Relaxed structures from a DFT study of these cases:
- an O vacancy with added H near the interface of amorphous SiO2 on amorphous InGaZnO4
- an O vacancy near the interface of amorphous SiO2 on amorphous InGaZnO4

They can include metastable forms and reference structures, such as a clean host or a free molecule. Learned potentials proposed many of the starting structures, and made any amorphous part.

A periodic cell (Ga20HIn20O149Si35Zn20, charge +3), relaxed in r2SCAN:
245
Lattice="11 0 0 0 11 0 0 0 26.3236" pbc="T T T"
Si 9.333 10.124 0.107
O 7.64 9.982 0.218
O 4.716 10.267 0.176
O 6.735 1.896 0.426
O 9.789 0.573 0.523
Zn 0.48 5.791 0.523
O 1.578 7.471 0.515
Zn 8.846 2.166 0.57
O 4.675 3.749 0.589
Ga 6.281 0.163 0.738
O 2.167 2.509 0.75
O 2.04 10.401 0.836
In 5.426 5.797 0.881
O 9.576 6.023 0.975
O 6.645 7.48 1.148
O 10.041 9.057 1.144
In 8.652 7.597 1.818
Ga 0.922 8.78 1.824
Zn 3.025 3.88 1.951
In 1.861 1.023 2.194
O 9.072 3.26 2.155
O 1.088 4.758 2.179
O 6.041 10.835 2.521
Zn 4.599 9.431 2.608
O 4.301 5.44 2.663
Ga 10.705 3.65 2.835
O 2.73 8.494 2.802
O 10.979 7.56 3.081
O 5.995 2.857 3.212
O 0.709 10.273 3.199
O 3.479 10.976 3.341
O 0.491 2.08 3.385
Zn 7.854 2.506 3.379
O 3.174 2.589 3.489
O 8.155 8.569 3.604
Zn 3.689 7.033 3.674
Ga 5.521 4.532 3.765
Zn 0.803 5.971 3.784
Zn 7.423 10.322 3.822
O 6.989 5.631 3.919
In 5.016 1.22 4.028
Ga 2.258 9.827 4.115
O 8.533 0.888 4.21
O 5.127 8.28 4.259
O 10.366 4.6 4.466
In 10.623 0.649 4.647
Zn 6.84 7.449 4.721
In 9.939 8.255 4.749
O 2.381 6.25 4.917
Ga 2.519 2.236 5.173
In 8.407 4.967 5.341
O 6.206 10.918 5.314
O 1.69 0.615 5.487
O 4.724 4.582 5.453
O 7.297 3.178 5.61
O 2.624 9.089 5.719
O 8.554 7.005 5.834
O 10.121 9.982 5.805
O 4.211 1.886 5.995
Zn 5.05 9.364 5.964
O 0.172 7.163 6.129
Zn 10.834 3.712 6.247
Ga 3.075 5.022 6.154
In 7.918 1.206 6.313
O 10.088 1.912 6.302
O 1.841 3.606 6.288
Ga 1.916 7.571 6.46
Ga 5.67 3.433 6.62
O 6.106 7.992 7.047
O 9.447 4.829 7.269
In 1.997 10.555 7.29
O 3.124 6.42 7.416
Ga 9.902 6.696 7.424
O 6.127 1.833 7.608
O 4.203 10.119 7.631
Ga 4.53 0.941 7.749
Zn 9.888 9.929 7.719
O 6.387 4.844 7.753
O 3.895 3.89 7.876
O 7.876 10.654 7.877
Zn 5.277 6.53 8.034
Ga 7.401 8.813 8.054
O 1.61 8.666 8.175
Zn 10.379 1.73 8.298
O 9.146 8.186 8.299
O 8.508 2.251 8.433
O 0.283 0.021 8.468
O 2.791 1.294 8.462
Ga 2.375 3.066 8.609
H 4.413 4.271 8.596
Ga 7.774 3.975 8.689
O 0.319 6.179 8.719
O 0.577 3.259 8.879
Ga 7.017 1.179 9.234
In 2.121 7.03 9.348
Ga 10.664 4.722 9.593
O 5.118 0.586 9.704
O 4.212 7.234 9.731
O 6.75 8.819 9.802
In 4.718 9.468 9.798
O 8.85 4.918 9.889
O 6.658 3.067 9.999
Zn 0.94 9.682 9.991
O 3.277 3.282 10.396
O 7.728 0.484 10.802
O 6.235 5.711 10.83
O 2.855 10.097 10.751
In 3.267 1.13 10.851
O 10.344 10.239 10.915
In 8.383 9.465 11.032
Zn 5.181 3.913 11.091
O 1.4 7.981 11.089
O 0.385 4.963 11.298
O 9.799 2.433 11.372
Ga 7.99 5.699 11.37
Ga 4.939 6.808 11.464
Zn 1.799 3.682 11.613
In 7.774 2.385 11.694
O 8.934 7.24 11.726
Ga 10.622 0.852 11.795
O 1.336 1.664 11.833
O 4.804 8.566 12.023
In 0.197 6.88 12.39
O 5.795 2.582 12.464
Zn 10.162 3.917 12.626
O 4.234 5.501 12.564
O 8.009 4.336 12.659
In 2.697 8.932 12.769
O 3.617 1.193 12.983
O 7.681 9.434 13.029
O 9.942 0.12 13.425
O 2.28 4.069 13.446
O 2.162 6.848 13.4
O 5.962 0.113 13.483
Si 5.111 1.492 13.535
Ga 5.795 9.192 13.542
Zn 8.595 7.832 13.639
Si 3.039 5.492 13.74
O 10.267 5.557 13.712
O 10.488 8.44 13.656
O 1.389 10.294 13.703
Zn 7.926 0.113 14.014
In 1.865 1.935 14.012
O 10.833 2.705 14.07
Si 10.864 9.94 14.127
O 8.205 2.05 14.21
O 6.482 7.543 14.196
In 6.737 3.647 14.442
O 4.094 9.234 14.478
O 5.236 2.302 14.891
Si 9.569 2.527 15.044
Si 9.744 5.494 15.231
O 3.541 5.536 15.28
O 8.57 6.651 15.342
O 9.052 4.028 15.51
O 6.337 5.225 15.538
Si 6.893 6.7 15.523
O 10.409 10.041 15.693
O 2.079 2.074 15.977
Si 4.066 9.725 16.055
O 10.959 5.738 16.205
O 5.458 10.553 16.198
O 9.865 1.56 16.279
O 2.771 10.602 16.393
O 7.952 10.836 16.371
Si 9.569 0.008 16.679
Si 3.633 5.08 16.855
O 6.55 7.487 16.872
O 4.447 3.71 16.998
Si 2.469 1.036 17.131
O 4.148 8.524 17.108
Si 6.544 0.175 17.214
O 6.336 1.77 17.388
O 2.124 4.935 17.445
Si 0.628 5.499 17.653
O 4.454 6.113 17.803
Si 5.212 7.526 17.811
Si 4.979 2.525 17.936
O 3.798 1.419 17.99
O 1.263 0.893 18.189
O 9.924 10.731 18.206
O 0.644 6.971 18.315
O 10.677 4.496 18.496
O 6.522 10.48 18.666
Si 10.937 0.689 19.07
O 5.759 8.046 19.248
O 10.088 2.048 19.287
O 5.381 3.111 19.391
O 2.661 8.042 19.647
Si 10.384 3.55 19.781
Si 1.202 7.349 19.771
Si 5.902 9.565 19.858
O 4.378 9.942 20.271
O 3.142 4.003 20.389
O 0.315 0.021 20.471
O 0.221 8.388 20.524
O 1.339 5.985 20.612
O 0.695 3.454 20.706
Si 4.722 3.862 20.651
O 9.157 4.119 20.697
O 5.267 5.378 20.856
Si 3.384 8.821 20.878
Si 1.806 4.529 21.105
O 6.746 9.727 21.218
Si 0.662 9.72 21.351
O 2.239 9.597 21.712
O 4.122 7.688 21.788
O 4.978 3.023 22.008
Si 5.056 6.404 22.088
Si 8.855 3.964 22.281
O 6.532 6.939 22.434
O 7.554 3.056 22.537
O 1.988 4.644 22.699
O 10.882 9.821 22.74
Si 6.781 10.362 22.734
O 6.099 0.829 22.795
O 8.947 8.045 22.863
Si 6.125 2.423 22.969
O 10.189 3.396 22.996
O 8.364 10.612 23.03
O 8.599 5.405 23.056
Si 7.906 6.883 23.232
O 4.419 5.557 23.351
Si 9.466 9.499 23.395
O 6.12 9.403 23.842
Si 2.97 5.032 23.901
O 5.779 2.833 24.512
Si 10.599 3.411 24.563
O 2.382 6.319 24.72
O 0.765 2.326 24.833
O 3.008 3.683 24.825
O 7.62 6.936 24.845
O 9.693 9.501 24.989
O 2.837 9.078 25.091
O 3.008 0.902 25.189
O 10.933 4.903 25.16
O 9.156 3.151 25.306
Si 2.268 2.36 25.445
In 8.735 5.249 25.6
In 6.217 8.447 25.611
Si 2.772 7.553 25.693
Si 3.133 10.448 25.935
Si 5.962 3.201 26.072
O 4.33 7.277 26.168
O 6.896 4.541 26.279

A periodic cell (Ga20HIn20O149Si35Zn20, charge +3), relaxed in r2SCAN:
245
Lattice="11 0 0 0 11 0 0 0 26.3236" pbc="T T T"
Si 9.336 10.096 0.099
O 4.736 10.282 0.124
O 7.644 9.983 0.216
O 9.819 0.551 0.467
O 6.749 1.896 0.452
Zn 8.88 2.138 0.501
Zn 0.489 5.801 0.504
O 1.583 7.483 0.526
O 4.67 3.75 0.583
Ga 6.28 0.158 0.744
O 2.15 2.524 0.722
O 2.075 10.409 0.838
In 5.429 5.801 0.903
O 9.592 6.034 0.973
O 6.664 7.474 1.142
O 10.037 9.048 1.157
Ga 0.921 8.782 1.848
Zn 3.039 3.883 1.938
In 8.657 7.584 1.85
O 9.106 3.268 2.064
In 1.874 1.038 2.177
O 1.103 4.779 2.166
O 6.022 10.829 2.522
O 4.314 5.444 2.678
Zn 4.579 9.438 2.665
Ga 10.705 3.679 2.807
O 2.701 8.497 2.849
O 10.97 7.57 3.116
Zn 7.848 2.529 3.241
O 5.998 2.88 3.214
O 0.693 10.297 3.172
O 0.493 2.111 3.366
O 3.17 2.569 3.439
O 3.474 10.976 3.363
O 8.141 8.58 3.619
Zn 3.676 7.02 3.695
Ga 5.553 4.553 3.799
Zn 0.827 5.975 3.772
Zn 7.422 10.343 3.822
O 7.02 5.67 3.885
In 5.006 1.25 4.041
Ga 2.22 9.871 4.142
O 8.499 0.949 4.151
O 5.105 8.285 4.288
O 10.32 4.657 4.418
In 10.582 0.674 4.596
Zn 6.824 7.462 4.726
In 9.917 8.259 4.78
O 2.38 6.234 4.955
Ga 2.462 2.238 5.118
O 6.214 10.944 5.314
In 8.383 5.005 5.371
O 1.632 0.604 5.451
O 4.76 4.651 5.46
O 7.247 3.276 5.672
O 2.554 9.112 5.749
O 10.019 10.032 5.768
O 8.533 7.034 5.888
O 4.118 1.826 5.952
Zn 5.066 9.383 5.974
O 1.782 3.637 6.149
O 10.069 1.978 6.224
Zn 10.834 3.768 6.162
O 0.15 7.222 6.201
In 7.885 1.301 6.26
Ga 3.106 4.985 6.253
Ga 1.922 7.536 6.39
Ga 5.632 3.602 6.788
O 6.057 8.002 7.085
O 9.49 4.866 7.316
In 1.989 10.604 7.282
O 3.054 6.498 7.451
Ga 9.9 6.752 7.5
O 6.101 1.9 7.587
O 4.192 10.16 7.609
Ga 4.518 0.989 7.67
Zn 9.835 10.039 7.683
O 3.916 4.051 7.792
O 6.529 4.97 7.779
O 7.82 10.697 7.85
Ga 7.385 8.828 8.031
Zn 5.242 6.473 8.077
Zn 10.459 1.858 8.203
O 9.145 8.274 8.323
O 1.598 8.784 8.309
O 0.252 0.115 8.421
O 8.559 2.262 8.363
O 2.818 1.362 8.477
Ga 2.528 3.189 8.589
Ga 7.912 4.016 8.616
O 0.692 3.345 8.874
O 0.269 6.318 8.879
Ga 7.059 1.173 9.156
In 2.146 7.105 9.377
Ga 10.727 4.747 9.626
O 5.162 0.596 9.68
O 4.239 7.281 9.738
In 4.75 9.493 9.718
O 6.766 8.815 9.793
O 6.767 3.078 9.921
O 8.898 4.915 9.935
Zn 0.936 9.76 9.905
O 3.33 3.316 10.417
O 7.798 0.486 10.736
O 2.849 10.152 10.675
In 3.315 1.176 10.763
Zn 5.222 3.853 10.787
O 10.409 10.182 10.948
O 6.159 5.674 10.988
In 8.399 9.463 10.983
O 1.638 7.9 11.331
O 9.815 2.429 11.377
O 0.43 4.947 11.356
Ga 7.963 5.665 11.384
Ga 4.873 6.859 11.487
In 7.778 2.374 11.644
Zn 1.841 3.659 11.645
O 8.93 7.212 11.737
Ga 10.637 0.847 11.759
O 1.359 1.644 11.82
O 4.841 8.651 12.001
O 5.756 2.517 12.33
In 0.122 6.897 12.32
Zn 10.175 3.892 12.643
O 3.949 5.805 12.649
O 8.004 4.292 12.664
In 2.783 9.261 12.657
O 3.635 1.016 12.931
O 7.712 9.436 12.985
O 9.943 0.126 13.404
O 6.007 0.116 13.517
Si 5.11 1.471 13.454
O 2.414 3.892 13.485
Ga 5.829 9.207 13.532
O 10.205 5.566 13.698
Zn 8.601 7.845 13.654
O 10.519 8.445 13.665
O 1.382 10.381 13.753
Si 3.004 5.354 13.878
O 1.806 6.556 13.876
Zn 7.955 0.125 13.979
In 1.866 1.79 14.003
O 10.854 2.699 14.099
Si 10.853 9.958 14.128
O 8.214 2.055 14.244
O 6.534 7.608 14.268
In 6.731 3.632 14.394
O 4.078 9.23 14.444
H 1.33 6.561 14.726
O 5.182 2.339 14.785
Si 9.583 2.526 15.068
Si 9.749 5.485 15.235
O 3.565 5.444 15.381
O 8.603 6.657 15.398
O 6.354 5.224 15.48
O 9.088 4.026 15.558
Si 6.924 6.691 15.556
O 10.401 10.039 15.691
O 2.114 1.979 15.967
Si 4.068 9.66 16.046
O 0.046 5.732 16.139
O 5.454 10.493 16.203
O 9.868 1.546 16.298
O 2.77 10.507 16.439
O 7.952 10.806 16.37
Si 9.561 10.997 16.688
O 6.582 7.398 16.946
Si 3.645 5.01 16.957
O 4.17 8.407 17.036
Si 2.476 0.961 17.146
O 4.458 3.644 17.062
Si 6.544 0.126 17.208
O 6.326 1.72 17.376
O 2.118 4.888 17.508
Si 0.625 5.485 17.648
Si 5.219 7.467 17.839
O 4.461 6.052 17.891
O 3.803 1.34 18.013
Si 4.983 2.446 17.984
O 1.264 0.847 18.198
O 9.916 10.71 18.214
O 0.639 6.971 18.274
O 10.624 4.505 18.453
O 6.531 10.445 18.664
Si 10.931 0.671 19.076
O 10.097 2.043 19.263
O 5.733 8.034 19.267
O 5.385 3.02 19.442
O 2.653 8.082 19.593
Si 1.209 7.361 19.73
Si 10.363 3.552 19.751
Si 5.902 9.554 19.869
O 4.381 9.948 20.275
O 3.146 3.957 20.403
O 0.288 0.013 20.487
O 1.389 5.989 20.547
O 0.217 8.377 20.497
O 0.683 3.487 20.662
Si 4.724 3.814 20.68
O 9.132 4.104 20.665
O 5.271 5.335 20.851
Si 3.376 8.82 20.853
Si 1.812 4.535 21.085
O 6.753 9.725 21.22
Si 0.65 9.7 21.347
O 4.099 7.658 21.735
O 2.23 9.582 21.695
O 4.968 3 22.05
Si 5.046 6.387 22.064
Si 8.842 3.954 22.256
O 6.514 6.937 22.405
O 7.555 3.027 22.517
O 1.965 4.682 22.679
O 10.881 9.774 22.742
Si 6.789 10.345 22.744
O 6.105 0.81 22.822
O 8.93 8.021 22.845
Si 6.135 2.404 22.992
O 10.193 3.409 22.957
O 8.572 5.392 23.017
O 8.373 10.592 23.039
Si 7.883 6.864 23.214
O 4.404 5.559 23.333
Si 9.461 9.462 23.397
O 6.13 9.368 23.832
Si 2.956 5.041 23.89
O 5.812 2.83 24.532
Si 10.593 3.426 24.528
O 2.382 6.32 24.732
O 0.756 2.339 24.8
O 3.002 3.681 24.793
O 7.598 6.907 24.826
O 9.682 9.436 24.991
O 10.922 4.913 25.142
O 2.841 9.078 25.086
O 2.996 0.906 25.166
O 9.142 3.161 25.255
Si 2.257 2.364 25.422
In 8.73 5.251 25.615
In 6.22 8.444 25.62
Si 2.776 7.56 25.701
Si 3.145 10.456 25.92
Si 5.973 3.2 26.095
O 4.332 7.279 26.18
O 6.904 4.538 26.317

A periodic cell (Ga20HIn20O149Si35Zn20, charge +3), relaxed in HSE06:
245
Lattice="11 0 0 0 11 0 0 0 26.3236" pbc="T T T"
Si 9.332 10.083 0.063
O 4.742 10.307 0.068
O 7.643 9.976 0.209
O 9.821 0.54 0.377
Zn 8.893 2.128 0.434
O 6.746 1.895 0.454
Zn 0.476 5.82 0.486
O 1.591 7.495 0.529
O 4.677 3.752 0.573
Ga 6.271 0.151 0.724
O 2.151 2.509 0.708
O 2.108 10.419 0.837
In 5.421 5.797 0.892
O 9.579 6.055 0.958
O 6.676 7.452 1.094
O 10.041 9.062 1.138
In 8.652 7.615 1.8
Zn 3.034 3.867 1.927
Ga 0.927 8.788 1.853
O 9.119 3.239 2.014
O 1.083 4.769 2.146
In 1.884 1.033 2.172
O 6.004 10.823 2.501
O 4.322 5.439 2.67
Zn 4.564 9.447 2.697
Ga 10.698 3.66 2.784
O 2.7 8.504 2.862
O 10.976 7.584 3.117
O 0.699 10.306 3.149
Zn 7.831 2.513 3.156
O 0.48 2.092 3.342
O 5.987 2.86 3.252
O 3.152 2.552 3.428
O 3.464 10.976 3.391
O 8.14 8.589 3.568
Zn 0.805 5.963 3.744
Zn 3.669 7.015 3.692
Ga 5.532 4.536 3.81
Zn 7.421 10.36 3.8
O 7.003 5.636 3.865
O 8.485 0.973 4.136
In 4.991 1.24 4.057
Ga 2.198 9.877 4.151
O 5.102 8.278 4.3
O 10.292 4.641 4.388
In 10.562 0.679 4.58
Zn 6.831 7.449 4.635
In 9.893 8.246 4.76
O 2.365 6.218 4.941
Ga 2.44 2.219 5.106
In 8.374 5.01 5.345
O 6.218 10.953 5.3
O 1.599 0.592 5.448
O 4.736 4.636 5.469
O 7.233 3.312 5.72
O 9.982 10.029 5.709
O 8.505 7.032 5.831
O 2.5 9.104 5.755
O 4.076 1.785 5.943
Zn 5.096 9.389 5.989
O 1.755 3.637 6.091
Zn 10.812 3.764 6.136
In 7.865 1.332 6.239
O 10.042 1.975 6.207
O 0.127 7.235 6.197
Ga 3.079 4.963 6.258
Ga 1.907 7.503 6.345
Ga 5.622 3.629 6.815
O 6.039 8.04 7.145
O 9.463 4.888 7.294
In 1.977 10.598 7.278
O 3.007 6.489 7.451
Ga 9.897 6.753 7.499
O 6.065 1.909 7.58
Zn 9.821 10.044 7.624
O 4.171 10.168 7.606
Ga 4.487 0.995 7.671
O 3.87 4.027 7.783
O 6.49 4.985 7.822
O 7.809 10.722 7.829
Zn 5.239 6.508 8.098
Ga 7.383 8.861 8.053
Zn 10.44 1.866 8.191
O 8.539 2.284 8.345
O 9.133 8.281 8.278
O 0.227 0.118 8.384
O 1.587 8.824 8.355
O 2.798 1.35 8.498
Ga 2.518 3.17 8.633
Ga 7.908 4.036 8.602
O 0.681 3.359 8.867
O 0.259 6.322 8.882
Ga 7.044 1.193 9.131
In 2.123 7.141 9.375
Ga 10.732 4.757 9.645
O 5.146 0.594 9.676
O 4.22 7.3 9.749
In 4.74 9.504 9.715
O 6.772 8.861 9.813
O 6.763 3.09 9.908
O 8.898 4.911 9.934
Zn 0.916 9.816 9.906
O 3.33 3.299 10.435
O 7.784 0.519 10.707
O 2.857 10.153 10.713
In 3.331 1.167 10.795
Zn 5.232 3.854 10.807
O 6.158 5.687 11.012
In 8.386 9.527 11
O 10.396 10.217 10.964
O 9.82 2.417 11.414
O 0.428 4.941 11.37
Ga 7.967 5.669 11.386
O 1.646 7.865 11.36
Ga 4.861 6.864 11.494
In 7.788 2.394 11.606
Zn 1.85 3.663 11.672
Ga 10.653 0.854 11.819
O 8.94 7.197 11.759
O 1.373 1.642 11.859
O 4.842 8.643 12.026
O 5.786 2.51 12.318
In 0.121 6.888 12.347
Zn 10.172 3.885 12.671
O 8.013 4.287 12.655
O 3.948 5.817 12.668
In 2.778 9.225 12.669
O 3.657 1.068 12.949
O 7.711 9.461 12.976
O 9.96 0.116 13.443
O 6.014 0.129 13.541
Si 5.141 1.495 13.46
O 2.426 3.904 13.508
Ga 5.832 9.222 13.543
O 10.22 5.557 13.721
Zn 8.6 7.864 13.656
O 10.518 8.441 13.681
O 1.394 10.347 13.764
Si 3.015 5.362 13.901
O 1.815 6.554 13.91
Zn 7.962 0.135 14.013
In 1.895 1.811 14.025
O 10.877 2.692 14.125
Si 10.868 9.944 14.153
O 8.245 2.064 14.276
O 6.59 7.675 14.338
In 6.787 3.641 14.401
O 4.089 9.237 14.453
O 5.234 2.373 14.776
H 1.343 6.551 14.759
Si 9.611 2.521 15.097
Si 9.775 5.484 15.258
O 6.376 5.251 15.43
O 3.58 5.44 15.4
O 8.635 6.651 15.427
O 9.122 4.023 15.585
Si 6.966 6.7 15.583
O 10.412 10.024 15.714
O 2.13 1.927 15.983
O 0.076 5.734 16.15
Si 4.095 9.643 16.057
O 5.47 10.49 16.219
O 9.892 1.533 16.317
O 7.965 10.812 16.39
O 2.796 10.468 16.483
Si 9.576 10.988 16.707
Si 3.659 5.005 16.972
O 6.631 7.348 17
O 4.226 8.375 17.019
O 4.462 3.635 17.076
Si 6.555 0.123 17.226
Si 2.493 0.924 17.169
O 6.328 1.713 17.401
O 2.135 4.894 17.523
Si 0.642 5.485 17.659
O 4.48 6.039 17.907
Si 5.252 7.444 17.855
O 3.811 1.33 18.031
Si 4.984 2.438 18
O 1.283 0.808 18.22
O 9.927 10.698 18.23
O 0.641 6.968 18.287
O 10.64 4.499 18.449
O 6.543 10.435 18.674
Si 10.945 0.653 19.089
O 10.127 2.033 19.257
O 5.741 8.03 19.281
O 5.378 3.014 19.455
O 2.65 8.095 19.59
Si 10.371 3.544 19.741
Si 1.217 7.361 19.736
Si 5.909 9.55 19.875
O 4.39 9.942 20.281
O 3.142 3.934 20.44
O 0.286 0.002 20.505
O 1.416 5.989 20.544
O 0.226 8.368 20.51
O 9.122 4.077 20.634
O 0.678 3.5 20.667
Si 4.72 3.801 20.696
O 5.258 5.323 20.857
Si 3.379 8.821 20.851
Si 1.809 4.535 21.097
O 6.76 9.73 21.22
Si 0.659 9.691 21.358
O 4.09 7.652 21.726
O 2.238 9.584 21.697
O 4.982 2.987 22.059
Si 5.031 6.382 22.058
Si 8.839 3.947 22.226
O 6.495 6.933 22.4
O 7.565 3.012 22.506
O 1.944 4.697 22.69
Si 6.806 10.343 22.741
O 6.123 0.803 22.837
O 8.92 8.012 22.803
O 10.891 9.75 22.753
O 10.193 3.421 22.931
Si 6.151 2.396 22.994
O 8.562 5.391 22.952
O 8.391 10.584 23.025
Si 7.88 6.851 23.177
O 4.383 5.562 23.326
Si 9.46 9.436 23.377
O 6.156 9.362 23.826
Si 2.943 5.046 23.893
O 5.834 2.828 24.532
Si 10.585 3.459 24.5
O 2.383 6.321 24.747
O 0.74 2.372 24.795
O 2.993 3.684 24.788
O 7.609 6.888 24.79
O 9.651 9.379 24.973
O 2.964 0.907 25.135
O 10.897 4.942 25.118
O 2.837 9.081 25.082
O 9.133 3.195 25.22
Si 2.242 2.365 25.407
In 8.72 5.262 25.615
In 6.231 8.428 25.593
Si 2.779 7.569 25.703
Si 3.148 10.467 25.898
Si 5.979 3.201 26.093
O 4.335 7.283 26.176
O 6.901 4.54 26.319

A periodic cell (Ga20HIn20O149Si35Zn20, charge +1), relaxed in HSE06:
245
Lattice="11 0 0 0 11 0 0 0 26.3236" pbc="T T T"
O 4.753 10.323 0.042
Si 9.318 10.098 0.079
O 7.626 9.978 0.183
O 9.763 0.565 0.407
O 6.712 1.905 0.417
O 1.564 7.504 0.536
Zn 8.842 2.162 0.557
O 4.651 3.774 0.572
Zn 0.448 5.817 0.561
Ga 6.273 0.165 0.732
O 2.166 2.518 0.731
O 2.131 10.451 0.848
In 5.394 5.811 0.916
O 9.543 6.065 0.978
O 6.645 7.47 1.111
O 10.011 9.066 1.155
In 8.623 7.619 1.836
Ga 0.929 8.75 1.909
Zn 3.008 3.877 1.982
O 9.058 3.248 2.138
In 1.92 1.03 2.209
O 1.064 4.758 2.185
O 6.04 10.789 2.498
O 4.309 5.425 2.684
Zn 4.612 9.401 2.736
Ga 10.689 3.634 2.83
O 2.723 8.479 2.862
O 10.977 7.531 3.108
O 5.969 2.829 3.203
O 0.734 10.26 3.172
O 0.442 2.031 3.299
Zn 7.841 2.53 3.403
O 3.513 10.948 3.393
O 3.131 2.524 3.454
O 8.146 8.55 3.618
Ga 5.537 4.505 3.796
Zn 3.661 6.999 3.764
Zn 7.443 10.323 3.826
O 6.999 5.614 3.901
Zn 0.812 5.938 3.86
In 5.037 1.204 4.078
O 8.528 0.899 4.197
Ga 2.246 9.854 4.172
O 5.128 8.235 4.305
O 10.325 4.593 4.437
In 10.616 0.634 4.613
Zn 6.844 7.411 4.771
In 9.928 8.209 4.772
O 2.389 6.191 4.988
Ga 2.52 2.186 5.176
O 6.231 10.893 5.305
In 8.382 4.951 5.361
O 1.676 0.55 5.452
O 4.751 4.563 5.452
O 7.282 3.186 5.6
O 2.588 9.057 5.749
O 10.07 9.972 5.737
O 8.568 6.966 5.828
O 4.175 1.785 5.973
Zn 5.095 9.344 6.006
O 1.802 3.598 6.133
O 0.18 7.162 6.149
O 10.123 1.906 6.238
Zn 10.853 3.707 6.194
In 7.933 1.247 6.312
Ga 3.121 4.95 6.279
Ga 1.929 7.533 6.525
Ga 5.623 3.522 6.775
O 6.146 7.963 7.055
O 9.466 4.803 7.257
In 2.05 10.521 7.307
O 3.146 6.442 7.451
Ga 9.946 6.676 7.466
O 6.142 1.86 7.595
O 4.23 10.124 7.62
O 6.546 4.889 7.729
Zn 9.884 9.948 7.662
Ga 4.559 0.944 7.763
O 3.918 3.951 7.794
O 7.89 10.658 7.846
Ga 7.425 8.813 8.048
Zn 5.297 6.476 8.105
Zn 10.506 1.751 8.23
O 1.662 8.633 8.247
O 8.601 2.207 8.335
O 9.167 8.191 8.252
O 0.311 10.996 8.398
O 2.813 1.278 8.452
Ga 2.533 3.094 8.605
Ga 7.964 3.972 8.574
O 0.322 6.197 8.74
O 0.697 3.285 8.845
Ga 7.094 1.192 9.23
In 2.202 6.959 9.428
Ga 10.761 4.707 9.614
O 5.171 0.594 9.674
O 4.334 7.401 9.712
O 6.808 8.869 9.794
In 4.767 9.505 9.783
O 6.878 3.047 9.916
O 8.929 4.921 9.868
Zn 0.924 9.608 9.96
O 3.373 3.15 10.386
H 2.896 5.598 10.527
Zn 5.25 3.755 10.571
O 6.151 5.656 10.727
O 7.776 0.541 10.828
O 2.904 10.069 10.759
O 10.329 10.25 10.839
In 3.178 1.098 10.882
In 8.385 9.511 11.017
O 1.366 8.004 11.13
O 0.417 4.98 11.329
Ga 7.948 5.707 11.258
O 9.817 2.454 11.381
Ga 4.922 6.784 11.444
Zn 2.247 4.303 11.481
O 8.86 7.24 11.707
Ga 10.616 0.837 11.765
In 7.811 2.442 11.78
O 1.319 1.556 11.869
O 4.824 8.52 12.092
O 5.724 2.558 12.254
In 0.154 6.9 12.389
Zn 10.415 3.854 12.603
O 7.794 4.456 12.613
In 2.707 8.935 12.735
O 3.618 1.171 12.976
O 4.525 5.641 12.955
O 7.626 9.466 12.968
O 9.966 0.061 13.376
O 2.416 4.168 13.401
O 2.218 6.86 13.373
Si 5.114 1.567 13.455
O 5.948 0.182 13.563
Zn 8.52 7.841 13.622
Ga 5.784 9.238 13.578
O 10.242 5.524 13.678
O 10.412 8.398 13.67
O 1.384 10.153 13.756
Zn 7.943 0.168 13.877
In 1.882 2.026 13.91
In 6.137 4.189 13.916
Si 3.109 5.588 13.86
O 8.226 2.069 14.027
O 10.852 2.698 14.103
Si 10.845 9.89 14.124
O 6.587 7.719 14.421
O 4.088 9.253 14.5
O 5.17 2.562 14.693
Si 9.486 2.54 14.966
Si 9.757 5.451 15.213
O 3.456 5.606 15.431
O 8.636 6.641 15.408
O 9.088 4.017 15.522
O 6.355 5.294 15.54
Si 6.985 6.73 15.648
O 10.341 10.022 15.676
O 2.151 1.982 15.876
Si 4.064 9.704 16.076
O 9.759 1.545 16.2
O 0.017 5.697 16.16
O 5.399 10.605 16.239
O 7.899 10.804 16.437
O 2.75 10.509 16.509
Si 9.514 0.012 16.644
O 4.409 3.735 17.038
Si 3.601 5.108 16.977
Si 2.466 1.011 17.092
O 6.663 7.387 17.074
O 4.249 8.466 17.074
Si 6.508 0.194 17.236
O 6.299 1.786 17.4
O 2.101 4.947 17.577
Si 0.589 5.509 17.646
Si 4.948 2.53 17.94
O 4.445 6.116 17.926
Si 5.258 7.5 17.88
O 3.768 1.43 17.979
O 1.239 0.968 18.139
O 9.925 10.76 18.169
O 0.582 6.992 18.292
O 10.614 4.535 18.496
O 6.459 10.515 18.7
Si 10.932 0.715 19.022
O 10.082 2.064 19.283
O 5.721 8.079 19.324
O 5.327 3.096 19.412
O 2.602 8.103 19.613
Si 1.158 7.38 19.735
Si 10.345 3.571 19.766
Si 5.856 9.607 19.891
O 4.332 9.969 20.315
O 0.327 0.028 20.415
O 3.109 3.999 20.456
O 0.169 8.399 20.5
O 1.342 6.024 20.577
O 0.648 3.515 20.703
Si 4.691 3.85 20.675
O 9.106 4.104 20.683
O 5.243 5.364 20.863
Si 3.331 8.831 20.868
Si 1.767 4.573 21.112
O 6.714 9.789 21.236
Si 0.617 9.732 21.317
O 4.058 7.674 21.749
O 2.181 9.583 21.715
O 4.97 3.012 22.024
Si 5.009 6.41 22.072
Si 8.82 3.969 22.269
O 6.476 6.953 22.423
O 7.541 3.036 22.537
O 1.912 4.728 22.706
O 10.814 9.846 22.691
O 8.897 8.048 22.829
Si 6.747 10.371 22.766
O 6.071 0.835 22.869
Si 6.112 2.432 22.997
O 10.157 3.432 22.996
O 8.544 5.417 22.995
O 8.326 10.611 23.075
Si 7.859 6.884 23.206
O 4.36 5.576 23.331
Si 9.428 9.486 23.387
O 6.094 9.37 23.829
Si 2.917 5.071 23.904
O 5.78 2.884 24.522
Si 10.564 3.464 24.565
O 2.362 6.354 24.744
O 0.729 2.381 24.834
O 2.966 3.708 24.796
O 7.59 6.926 24.816
O 9.684 9.434 24.973
O 2.965 0.931 25.135
O 2.82 9.102 25.095
O 10.887 4.952 25.161
O 9.127 3.201 25.308
Si 2.238 2.384 25.435
In 8.697 5.28 25.633
In 6.191 8.458 25.616
Si 2.754 7.59 25.717
Si 3.151 10.492 25.906
Si 5.948 3.223 26.091
O 4.308 7.296 26.186
O 6.873 4.563 26.314
